Relaxed structures from a DFT study of SiHCH3 adsorbed on Co/Si-terminated CoSi(100)

They can include metastable forms and reference structures, such as a clean host or a free molecule. Learned potentials proposed many of the starting structures, and made any amorphous part.

A slab (CCo48H4Si49), relaxed in rev-vdW-DF2 with the first 48 atoms held:
102
Lattice="12.4992 0 0 -3.1248 9.3744 0 0 0 25" pbc="T T F"
Co 0 2.219 6
Co 6.25 2.219 6
Co 3.125 5.344 6
Co 9.374 5.344 6
Co 0 8.469 6
Co 6.25 8.469 6
Si 0.983 0 6.055
Si 7.232 0 6.055
Si 4.107 3.125 6.055
Si 10.357 3.125 6.055
Si 0.983 6.25 6.055
Si 7.232 6.25 6.055
Si 4.687 0.58 6.874
Si 10.937 0.58 6.874
Co 2.468 1.562 6.929
Co 8.718 1.562 6.929
Si 1.562 3.704 6.874
Si 7.812 3.704 6.874
Co -0.657 4.687 6.929
Co 5.593 4.687 6.929
Si -1.562 6.829 6.874
Si 4.687 6.829 6.874
Co 2.468 7.812 6.929
Co 8.718 7.812 6.929
Co 4.687 2.468 8.21
Co 10.937 2.468 8.21
Co 1.562 5.593 8.21
Co 7.812 5.593 8.21
Co -1.562 8.718 8.21
Co 4.687 8.718 8.21
Si 0.58 1.562 8.264
Si 6.829 1.562 8.264
Si 3.704 4.687 8.264
Si 9.954 4.687 8.264
Si 0.58 7.812 8.264
Si 6.829 7.812 8.264
Co 5.344 0 9.139
Co 11.594 0 9.139
Si 3.125 0.983 9.084
Si 9.374 0.983 9.084
Co 2.219 3.125 9.139
Co 8.469 3.125 9.139
Si 0 4.107 9.084
Si 6.25 4.107 9.084
Co -0.906 6.25 9.139
Co 5.344 6.25 9.139
Si 3.125 7.232 9.084
Si 9.374 7.232 9.084
Co 0.011 2.219 10.424
Co 6.259 2.21 10.422
Co 3.135 5.345 10.424
Co 9.39 5.35 10.423
Co 0.013 8.468 10.426
Co 6.264 8.462 10.426
Si 0.984 0.005 10.486
Si 4.105 3.125 10.491
Si 10.36 3.127 10.485
Si 0.985 6.254 10.495
Si 7.23 6.251 10.493
Si 4.111 9.369 10.494
Si 4.692 0.57 11.308
Si 10.953 0.564 11.313
Co 2.487 1.544 11.313
Co 8.741 1.526 11.307
Si 1.564 3.713 11.297
Si 7.817 3.671 11.297
Co -0.647 4.678 11.315
Co 5.603 4.66 11.308
Si -1.549 6.825 11.305
Si 4.695 6.821 11.304
Co 2.494 7.788 11.313
Co 8.734 7.798 11.363
Co 4.733 2.494 12.606
Co 10.975 2.478 12.598
Co 1.599 5.62 12.621
Co 7.822 5.554 12.594
Co -1.46 8.746 12.62
Co 4.751 8.744 12.621
Si 6.856 1.548 12.832
Si 0.598 1.605 12.782
Si 3.731 4.68 12.849
Si 10.008 4.615 12.851
Si 0.643 7.794 12.854
Si 6.862 7.799 12.856
Co 8.466 3.043 13.414
Co 2.193 3.094 13.402
Co -0.946 6.246 13.443
Co 5.337 6.201 13.402
Si 9.367 6.978 13.438
Co 2.221 9.33 13.412
Si 9.486 0.939 13.474
Si 3.229 0.97 13.493
Si 6.325 4.047 13.475
Si 0.073 4.102 13.503
Si 3.227 7.205 13.483
Co 8.551 9.31 13.505
Si -2.179 8.657 14.724
H 11.932 0.197 15.037
H -0.463 8.283 16.468
C -1.473 8.714 16.456
H 1.702 0.384 16.799
H -2.119 8.148 17.142

A slab (CCo48H4Si49), relaxed in rev-vdW-DF2 with the first 48 atoms held:
102
Lattice="12.4992 0 0 -3.1248 9.3744 0 0 0 25" pbc="T T F"
Co 0 2.219 6
Co 6.25 2.219 6
Co 3.125 5.344 6
Co 9.374 5.344 6
Co 0 8.469 6
Co 6.25 8.469 6
Si 0.983 0 6.055
Si 7.232 0 6.055
Si 4.107 3.125 6.055
Si 10.357 3.125 6.055
Si 0.983 6.25 6.055
Si 7.232 6.25 6.055
Si 4.687 0.58 6.874
Si 10.937 0.58 6.874
Co 2.468 1.562 6.929
Co 8.718 1.562 6.929
Si 1.562 3.704 6.874
Si 7.812 3.704 6.874
Co -0.657 4.687 6.929
Co 5.593 4.687 6.929
Si -1.562 6.829 6.874
Si 4.687 6.829 6.874
Co 2.468 7.812 6.929
Co 8.718 7.812 6.929
Co 4.687 2.468 8.21
Co 10.937 2.468 8.21
Co 1.562 5.593 8.21
Co 7.812 5.593 8.21
Co -1.562 8.718 8.21
Co 4.687 8.718 8.21
Si 0.58 1.562 8.264
Si 6.829 1.562 8.264
Si 3.704 4.687 8.264
Si 9.954 4.687 8.264
Si 0.58 7.812 8.264
Si 6.829 7.812 8.264
Co 5.344 0 9.139
Co 11.594 0 9.139
Si 3.125 0.983 9.084
Si 9.374 0.983 9.084
Co 2.219 3.125 9.139
Co 8.469 3.125 9.139
Si 0 4.107 9.084
Si 6.25 4.107 9.084
Co -0.906 6.25 9.139
Co 5.344 6.25 9.139
Si 3.125 7.232 9.084
Si 9.374 7.232 9.084
Co 0.01 2.215 10.416
Co 6.265 2.211 10.417
Co 3.128 5.344 10.429
Co 9.389 5.342 10.428
Co 0.012 8.478 10.434
Co 6.26 8.463 10.421
Si 0.988 0.007 10.503
Si 4.109 3.125 10.485
Si 10.356 3.124 10.487
Si 0.977 6.252 10.496
Si 7.236 6.252 10.489
Si 4.106 9.371 10.492
Si 4.699 0.567 11.306
Si 10.945 0.552 11.296
Co 8.735 1.536 11.308
Si 1.552 3.701 11.316
Si 7.815 3.691 11.299
Co -0.634 4.664 11.324
Co 5.625 4.66 11.291
Si -1.55 6.831 11.308
Si 4.693 6.821 11.3
Co 2.483 7.776 11.327
Co 8.742 7.784 11.312
Co 2.468 1.576 11.356
Co 10.952 2.445 12.595
Co 4.752 2.482 12.592
Co 7.849 5.619 12.606
Co 4.734 8.737 12.604
Co -1.514 8.758 12.629
Co 1.633 5.582 12.659
Si 6.865 1.546 12.841
Si 3.782 4.654 12.787
Si 9.948 4.695 12.815
Si 0.611 7.811 12.848
Si 6.86 7.797 12.846
Si 0.613 1.543 12.858
Co 8.46 3.074 13.401
Co -0.918 6.213 13.404
Co 5.337 6.194 13.397
Co 2.219 9.326 13.413
Co 8.463 9.316 13.408
Si 9.456 0.927 13.472
Si 3.238 0.953 13.504
Co 2.277 3.069 13.514
Si -0.175 4.001 13.51
Si 6.347 4.074 13.475
Si 3.23 7.196 13.494
Si 9.476 7.201 13.479
Si 1.557 4.79 14.773
H 2.451 3.306 15.068
C 1.656 5.494 16.504
H 1.16 6.474 16.535
H 2.71 5.618 16.795
H 1.167 4.815 17.217

A slab (CCo48H4Si49), relaxed in rev-vdW-DF2 with the first 48 atoms held:
102
Lattice="12.4992 0 0 -3.1248 9.3744 0 0 0 25" pbc="T T F"
Co 0 2.219 6
Co 6.25 2.219 6
Co 3.125 5.344 6
Co 9.374 5.344 6
Co 0 8.469 6
Co 6.25 8.469 6
Si 0.983 0 6.055
Si 7.232 0 6.055
Si 4.107 3.125 6.055
Si 10.357 3.125 6.055
Si 0.983 6.25 6.055
Si 7.232 6.25 6.055
Si 4.687 0.58 6.874
Si 10.937 0.58 6.874
Co 2.468 1.562 6.929
Co 8.718 1.562 6.929
Si 1.562 3.704 6.874
Si 7.812 3.704 6.874
Co -0.657 4.687 6.929
Co 5.593 4.687 6.929
Si -1.562 6.829 6.874
Si 4.687 6.829 6.874
Co 2.468 7.812 6.929
Co 8.718 7.812 6.929
Co 4.687 2.468 8.21
Co 10.937 2.468 8.21
Co 1.562 5.593 8.21
Co 7.812 5.593 8.21
Co -1.562 8.718 8.21
Co 4.687 8.718 8.21
Si 0.58 1.562 8.264
Si 6.829 1.562 8.264
Si 3.704 4.687 8.264
Si 9.954 4.687 8.264
Si 0.58 7.812 8.264
Si 6.829 7.812 8.264
Co 5.344 0 9.139
Co 11.594 0 9.139
Si 3.125 0.983 9.084
Si 9.374 0.983 9.084
Co 2.219 3.125 9.139
Co 8.469 3.125 9.139
Si 0 4.107 9.084
Si 6.25 4.107 9.084
Co -0.906 6.25 9.139
Co 5.344 6.25 9.139
Si 3.125 7.232 9.084
Si 9.374 7.232 9.084
Co 0.016 2.21 10.422
Co 6.259 2.227 10.428
Co 3.136 5.34 10.423
Co 9.384 5.348 10.444
Co 0.013 8.459 10.423
Co 6.24 8.471 10.391
Si 7.217 0.019 10.473
Si 4.105 3.129 10.503
Si 10.363 3.122 10.494
Si 0.988 6.241 10.501
Si 7.239 6.232 10.505
Si -2.142 9.372 10.501
Si 4.684 0.567 11.306
Si 10.969 0.58 11.301
Co 2.477 1.526 11.318
Co 8.733 1.55 11.293
Si 1.576 3.678 11.307
Si 7.816 3.692 11.32
Co -0.624 4.644 11.31
Co 5.614 4.674 11.331
Si -1.534 6.81 11.296
Si 4.676 6.814 11.301
Co 2.485 7.782 11.322
Co 8.734 7.792 11.357
Co 10.978 2.447 12.614
Co 4.726 2.486 12.613
Co 1.641 5.599 12.617
Si 6.743 7.927 12.586
Co -1.52 8.72 12.616
Co 4.674 8.778 12.583
Co 7.886 5.592 12.676
Si 6.845 1.565 12.844
Si 0.59 1.479 12.943
Si 10.024 4.631 12.86
Si 3.778 4.69 12.902
Si 0.621 7.792 12.854
Co 2.216 3.063 13.399
Co 8.455 3.071 13.434
Co -0.851 6.159 13.385
Co 5.452 6.267 13.431
Co 2.206 9.322 13.413
Si 3.21 0.939 13.479
Si 9.418 0.97 13.47
Si 0.117 4.03 13.464
Si 6.327 4.058 13.517
Si 9.591 7.125 13.512
Si 3.239 7.198 13.498
Co 8.373 9.182 13.564
Si 7.497 7.04 14.604
H 11.459 0.236 14.998
C 7.313 6.869 16.468
H 7.081 5.827 16.729
H 6.485 7.511 16.802
H 8.238 7.186 16.969
